Relaxed structures from a DFT study of these cases:
- Mo(CO)6 adsorbed on a full inhibitor layer of ethanol (bound by EtOH → C2H5O* + ½ H2; 6.7 per nm²) on bare W(110)
- the reaction Mo(CO)6 → Mo(CO)6* (between the inhibitors) at a full inhibitor layer of ethanol (bound by EtOH → C2H5O* + ½ H2; 6.7 per nm²) on bare W(110)
- the reaction [C2H5O]* + Mo(CO)6 → [C2H5O]Mo(CO)5* + CO at a full inhibitor layer of ethanol (bound by EtOH → C2H5O* + ½ H2; 6.7 per nm²) on bare W(110)
- Mo(CO)6 adsorbed on a full inhibitor layer of ethanol (bound by EtOH → C2H5O* + ½ H2; 6.7 per nm²), less one molecule per cell, on bare W(110)
- the reaction Mo(CO)6 → Mo(CO)5* + CO* at a full inhibitor layer of ethanol (bound by EtOH → C2H5O* + ½ H2; 6.7 per nm²), less one molecule per cell, on bare W(110)
- the reaction [C2H5O]* + Mo(CO)6 → [C2H5O]Mo(CO)5* + CO at a full inhibitor layer of ethanol (bound by EtOH → C2H5O* + ½ H2; 6.7 per nm²), less one molecule per cell, on bare W(110)

They can include metastable forms and reference structures, such as a clean host or a free molecule. Learned potentials proposed many of the starting structures, and made any amorphous part.

A slab (C24H45MoO15W84), relaxed in r2SCAN+rVV10 with the first 42 atoms held:
169
Lattice="12.9382 0 0 -5.9863 11.47 0 0 0 30" pbc="T T F"
W 3.862 0.273 6
W 11.586 0.819 6
W 6.373 1.365 6
W 1.159 1.912 6
W 8.883 2.458 6
W 3.669 3.004 6
W -1.545 3.55 6
W 6.179 4.096 6
W 0.965 4.643 6
W 8.69 5.189 6
W 3.476 5.735 6
W -1.738 6.281 6
W 5.986 6.827 6
W 0.772 7.374 6
W 8.497 7.92 6
W 3.283 8.466 6
W -1.931 9.012 6
W 5.793 9.558 6
W 0.579 10.104 6
W -4.635 10.651 6
W 3.09 11.197 6
W 0 0 8.235
W 7.724 0.546 8.235
W 2.51 1.092 8.235
W 10.235 1.639 8.235
W 5.021 2.185 8.235
W -0.193 2.731 8.235
W 7.531 3.277 8.235
W 2.317 3.823 8.235
W 10.042 4.37 8.235
W 4.828 4.916 8.235
W -0.386 5.462 8.235
W 7.338 6.008 8.235
W 2.124 6.554 8.235
W -3.09 7.101 8.235
W 4.635 7.647 8.235
W -0.579 8.193 8.235
W 7.145 8.739 8.235
W 1.931 9.285 8.235
W -3.283 9.832 8.235
W 4.441 10.378 8.235
W -0.772 10.924 8.235
W 3.866 0.281 10.49
W 11.574 0.797 10.485
W 6.372 1.387 10.471
W 1.158 1.922 10.475
W 8.887 2.468 10.46
W 3.669 3.016 10.485
W -1.551 3.536 10.478
W 6.181 4.095 10.479
W 0.963 4.649 10.466
W 8.701 5.19 10.485
W 3.488 5.761 10.474
W -1.728 6.296 10.464
W 6.002 6.835 10.467
W 0.769 7.383 10.476
W 8.508 7.903 10.474
W 3.29 8.483 10.465
W -1.928 9.01 10.479
W 5.775 9.519 10.524
W 0.566 10.094 10.462
W -4.642 10.637 10.459
W 3.093 11.192 10.481
W 7.706 0.591 12.515
W 0.072 0.034 12.621
W 2.422 1.01 12.604
W -0.27 2.638 12.627
W 10.086 4.367 12.57
W 4.809 4.945 12.561
W -0.334 5.482 12.638
W 2.17 6.552 12.56
W 7.129 8.644 12.609
W -3.21 9.849 12.642
W 10.251 1.658 12.728
W 7.466 3.277 12.694
W 2.348 3.896 12.715
W 7.38 6.024 12.68
W -3.068 7.092 12.685
W -0.523 8.138 12.689
W 1.923 9.358 12.667
W 4.321 10.384 12.741
W -0.811 10.941 12.652
W 5.048 2.222 12.758
W 4.61 7.638 12.88
O 6.345 10.077 14.012
O 3.115 2.362 14.055
O 0.48 3.984 14.071
O 5.217 0.786 14.322
O 7.318 4.661 14.337
O -3.5 8.572 14.295
O 0.791 8.715 14.341
O 10.26 0.289 14.363
O 4.561 7.643 14.808
H 1.776 6.965 14.905
H 7.086 1.165 15.102
H 2.472 11.26 15.229
H 9.141 4.376 15.263
H -1.758 8.987 15.323
H -1.601 5.11 15.411
H 5.106 5.747 15.393
C 1.368 7.902 15.355
C 6.548 9.914 15.441
C 9.479 0.063 15.531
C 6.062 0.959 15.452
C 3.026 2.188 15.485
C 0.313 4.126 15.499
C 8.172 4.857 15.464
C -2.835 8.915 15.518
H -1.685 3.355 15.618
H 8.359 5.928 15.57
H 7.29 9.119 15.563
H 1.048 -0.001 15.698
H 3.588 1.287 15.727
H 1.978 1.989 15.712
H 0.886 5.013 15.785
C 5.135 6.781 15.763
H 2.229 8.439 15.767
H 5.602 9.558 15.847
H -3.178 9.917 15.807
H 0.313 10.335 15.793
H 12.315 0.537 15.891
H 9.158 2.15 15.865
C -1.13 4.251 15.901
H 3.002 4.301 15.929
H 6.2 7.034 15.884
H 5.736 1.861 15.979
H 0.754 3.252 15.971
H 4.601 3.576 15.967
H -0.483 7.009 15.968
H 3.904 10.658 16.048
C 7.021 11.188 16.091
C 3.551 3.401 16.212
H -2.772 6.92 16.331
C 9.489 1.276 16.43
C 0.359 7.538 16.419
C 0.018 11.222 16.354
H 7.329 3.237 16.611
C -3.125 7.915 16.611
C 7.545 4.299 16.723
H -0.994 11.072 16.739
H 10.492 1.474 16.816
H 8.744 7.852 16.827
H -0.02 8.429 16.923
H -1.191 4.386 16.984
H 6.614 4.817 16.958
H 3.357 6.589 16.968
C 4.398 6.894 17.082
H 0.822 6.894 17.171
H 7.103 11.038 17.171
H 0.693 11.349 17.205
H 8.818 1.13 17.28
H 3.461 3.252 17.292
H 4.411 7.923 17.45
H -2.61 8.209 17.529
H 8.232 4.424 17.565
H 4.858 6.255 17.84
O 0.618 2.197 18.228
C 0.348 2.932 19.063
O -2.465 5.649 19.07
C -1.602 5.12 19.601
O 2.045 6.313 19.55
C 1.279 5.554 19.928
Mo -0.084 4.185 20.626
C -1.439 2.803 21.319
O 10.743 2.033 21.692
C 1.408 3.266 21.698
C -0.476 5.399 22.24
O 2.24 2.758 22.292
O -0.69 6.064 23.142

A slab (C18H45O9W84), relaxed in r2SCAN+rVV10 with the first 42 atoms held:
156
Lattice="12.9382 0 0 -5.9863 11.47 0 0 0 25" pbc="T T F"
W 3.862 0.273 6
W 11.586 0.819 6
W 6.373 1.365 6
W 1.159 1.912 6
W 8.883 2.458 6
W 3.669 3.004 6
W -1.545 3.55 6
W 6.179 4.096 6
W 0.965 4.643 6
W 8.69 5.189 6
W 3.476 5.735 6
W -1.738 6.281 6
W 5.986 6.827 6
W 0.772 7.374 6
W 8.497 7.92 6
W 3.283 8.466 6
W -1.931 9.012 6
W 5.793 9.558 6
W 0.579 10.104 6
W -4.635 10.651 6
W 3.09 11.197 6
W 0 0 8.235
W 7.724 0.546 8.235
W 2.51 1.092 8.235
W 10.235 1.639 8.235
W 5.021 2.185 8.235
W -0.193 2.731 8.235
W 7.531 3.277 8.235
W 2.317 3.823 8.235
W 10.042 4.37 8.235
W 4.828 4.916 8.235
W -0.386 5.462 8.235
W 7.338 6.008 8.235
W 2.124 6.554 8.235
W -3.09 7.101 8.235
W 4.635 7.647 8.235
W -0.579 8.193 8.235
W 7.145 8.739 8.235
W 1.931 9.285 8.235
W -3.283 9.832 8.235
W 4.441 10.378 8.235
W -0.772 10.924 8.235
W 3.866 0.281 10.489
W 11.574 0.798 10.485
W 6.372 1.387 10.47
W 1.158 1.922 10.476
W 8.888 2.469 10.459
W 3.668 3.016 10.486
W -1.55 3.536 10.479
W 6.181 4.096 10.478
W 0.962 4.649 10.467
W 8.701 5.19 10.484
W 3.488 5.761 10.473
W -1.729 6.296 10.466
W 6.002 6.835 10.467
W 0.769 7.383 10.477
W 8.508 7.904 10.474
W 3.29 8.482 10.465
W -1.928 9.01 10.48
W 5.775 9.52 10.524
W 0.566 10.094 10.462
W -4.642 10.637 10.458
W 3.093 11.191 10.48
W 7.705 0.591 12.513
W 0.072 0.035 12.62
W 2.422 1.01 12.604
W -0.271 2.64 12.632
W 10.084 4.365 12.569
W 4.808 4.947 12.559
W -0.333 5.48 12.642
W 2.169 6.549 12.562
W 7.129 8.645 12.61
W -3.209 9.849 12.643
W 10.252 1.657 12.727
W 7.465 3.278 12.693
W 2.343 3.897 12.715
W 7.379 6.025 12.68
W -3.068 7.092 12.685
W -0.522 8.137 12.69
W 1.924 9.357 12.666
W 4.32 10.384 12.738
W -0.81 10.941 12.652
W 5.05 2.222 12.755
W 4.61 7.64 12.878
O 6.354 10.081 14.017
O 3.119 2.366 14.05
O 0.468 3.978 14.091
O 5.211 0.788 14.323
O 7.311 4.662 14.337
O -3.498 8.575 14.298
O 0.797 8.715 14.343
O 10.258 0.284 14.364
O 4.566 7.662 14.81
H 1.784 6.966 14.909
H 7.082 1.166 15.099
H 2.461 11.252 15.21
H 9.134 4.373 15.26
H -1.754 8.983 15.326
H -1.605 5.137 15.408
H 5.126 5.772 15.401
C 1.382 7.906 15.357
C 6.558 9.947 15.447
C 9.465 0.058 15.523
C 6.058 0.96 15.45
C 3.037 2.213 15.481
C 0.289 4.121 15.518
C 8.167 4.857 15.461
C -2.831 8.913 15.521
H -1.724 3.387 15.623
H 8.359 5.929 15.563
H 7.305 9.159 15.585
H 1.048 0.044 15.664
H 3.595 1.312 15.734
H 1.989 2.024 15.715
H 9.133 2.143 15.849
H 0.875 4.995 15.811
C 5.156 6.809 15.762
H 2.248 8.444 15.757
H -3.171 9.914 15.815
H 0.311 10.335 15.787
H 12.312 0.576 15.851
H 4.618 3.602 15.927
C -1.156 4.274 15.909
H 3.021 4.331 15.893
H 6.222 7.065 15.868
H 5.614 9.594 15.861
H 5.734 1.861 15.98
H 0.708 3.237 15.998
H -0.46 7.013 15.994
H 3.886 10.653 16.045
C 7.025 11.238 16.07
C 3.571 3.435 16.186
H -2.772 6.915 16.322
C 9.465 1.273 16.419
C 0.382 7.552 16.432
C 0.016 11.221 16.35
H 7.315 3.245 16.613
C -3.124 7.907 16.61
C 7.54 4.306 16.723
H -0.997 11.069 16.734
H 10.463 1.476 16.811
H 8.743 7.845 16.818
H 0.001 8.448 16.924
H -1.224 4.413 16.992
H 6.614 4.831 16.962
H 3.395 6.619 16.992
C 4.437 6.93 17.092
H 0.85 6.919 17.191
H 7.111 11.111 17.154
H 0.69 11.345 17.201
H 8.788 1.126 17.265
H 3.49 3.304 17.269
H 4.451 7.963 17.45
H -2.612 8.199 17.53
H 8.231 4.424 17.563
H 4.912 6.298 17.846

A slab (C24H45MoO15W84), relaxed in r2SCAN+rVV10 with the first 42 atoms held:
169
Lattice="12.9382 0 0 -5.9863 11.47 0 0 0 30" pbc="T T F"
W 3.862 0.273 6
W 11.586 0.819 6
W 6.373 1.365 6
W 1.159 1.912 6
W 8.883 2.458 6
W 3.669 3.004 6
W -1.545 3.55 6
W 6.179 4.096 6
W 0.965 4.643 6
W 8.69 5.189 6
W 3.476 5.735 6
W -1.738 6.281 6
W 5.986 6.827 6
W 0.772 7.374 6
W 8.497 7.92 6
W 3.283 8.466 6
W -1.931 9.012 6
W 5.793 9.558 6
W 0.579 10.104 6
W -4.635 10.651 6
W 3.09 11.197 6
W 0 0 8.235
W 7.724 0.546 8.235
W 2.51 1.092 8.235
W 10.235 1.639 8.235
W 5.021 2.185 8.235
W -0.193 2.731 8.235
W 7.531 3.277 8.235
W 2.317 3.823 8.235
W 10.042 4.37 8.235
W 4.828 4.916 8.235
W -0.386 5.462 8.235
W 7.338 6.008 8.235
W 2.124 6.554 8.235
W -3.09 7.101 8.235
W 4.635 7.647 8.235
W -0.579 8.193 8.235
W 7.145 8.739 8.235
W 1.931 9.285 8.235
W -3.283 9.832 8.235
W 4.441 10.378 8.235
W -0.772 10.924 8.235
W 6.209 4.088 10.434
W 3.473 5.742 10.449
W 3.861 0.261 10.506
W 11.584 0.839 10.459
W 6.39 1.379 10.471
W 1.194 1.911 10.458
W 8.889 2.488 10.485
W 3.694 3.003 10.485
W -1.553 3.554 10.485
W 0.979 4.639 10.468
W 8.706 5.218 10.484
W -1.724 6.278 10.478
W 5.978 6.843 10.456
W 0.76 7.378 10.47
W 8.505 7.935 10.494
W 3.274 8.468 10.451
W -1.942 8.995 10.484
W 5.779 9.551 10.505
W 0.571 10.114 10.479
W -4.641 10.631 10.5
W 3.091 11.227 10.462
W -0.002 0.071 12.649
W 7.69 0.704 12.622
W 2.499 1.061 12.611
W -0.132 2.676 12.585
W 4.852 4.997 12.566
W 7.392 6.027 12.615
W 2.162 6.561 12.615
W 1.933 9.371 12.616
W 4.335 10.414 12.578
W -0.866 10.865 12.632
W 5.061 2.288 12.711
W 7.471 3.352 12.656
W 10.125 4.355 12.715
W -0.251 5.437 12.73
W -0.503 8.19 12.671
W 7.042 8.67 12.664
W 10.177 1.66 12.758
W 2.339 3.87 12.767
W -3.019 7.073 12.757
W 4.597 7.753 12.793
W -3.192 9.775 12.783
C 3.807 5.886 13.958
O -5.075 10.137 13.959
O 6.01 0.663 14.077
O 3.319 2.411 14.063
C -1.877 5.813 14.108
O 11.107 0.113 14.151
C 0.625 3.978 14.159
O 7.354 4.758 14.304
O 0.664 9.109 14.3
O 10.276 2.979 14.363
O 5.803 8.341 14.416
O -3.251 8.377 14.41
O 3.298 6.967 14.487
O 0.113 2.812 14.604
H 8.258 6.296 15.322
H 5.796 6.5 15.339
H 1.167 7.392 15.291
H -1.459 8.058 15.335
H 1.475 11.406 15.32
C 6.587 0.587 15.409
H 8.507 2.951 15.413
H 9.132 4.827 15.375
C 8.129 5.221 15.431
O -1.713 5.746 15.361
H 4.866 10.009 15.441
C -5.148 10.193 15.404
C 3.324 2.576 15.526
C 0.92 8.446 15.538
C 4.677 11.08 15.455
H 3.594 11.207 15.459
H 1.143 0.852 15.579
H 6.937 1.592 15.649
H 9.515 1.566 15.622
C 9.546 2.649 15.555
H 5.459 2.84 15.598
C 6.085 7.528 15.568
C -2.405 8.543 15.559
H -3.369 11.326 15.578
H 4.552 4.337 15.709
H 7.163 7.56 15.707
H 2.951 9.078 15.675
H -2.223 9.613 15.669
H 6.742 10.21 15.652
H 2.412 3.115 15.775
H -4.73 9.264 15.763
H 3.263 1.578 15.943
C -4.404 11.382 15.923
C 4.553 3.293 16.002
Mo 0.397 5.48 16.028
H 0.02 8.476 16.148
H -0.621 10.502 16.239
H 11.936 1.134 16.303
C 2.074 9.014 16.315
C 5.653 0.056 16.46
C 11.321 0.3 16.639
H 4.761 0.667 16.564
C 7.452 4.887 16.741
C 2.199 5.633 16.697
H 1.849 9.996 16.73
C 10.156 3.216 16.817
H 6.431 5.258 16.779
H -3.088 6.89 16.767
C -2.955 7.966 16.848
H 4.339 7.992 16.752
C 5.418 7.992 16.84
H 11.186 2.901 16.918
H 7.414 3.81 16.914
H 10.15 4.3 16.851
C 0.448 3.866 17.038
H -4.408 11.391 17.017
H 4.585 3.24 17.093
H 2.29 8.342 17.147
O 3.229 5.747 17.24
H -3.888 8.429 17.173
H 5.766 8.977 17.156
H 5.973 11.098 17.211
H 10.575 0.69 17.328
H 6.171 0.064 17.423
H 8.014 5.336 17.564
H 5.672 7.287 17.634
H -2.219 8.142 17.636
H 9.598 2.835 17.678
O 0.569 2.902 17.686
C -0.032 6.301 17.737
O -0.244 6.765 18.783
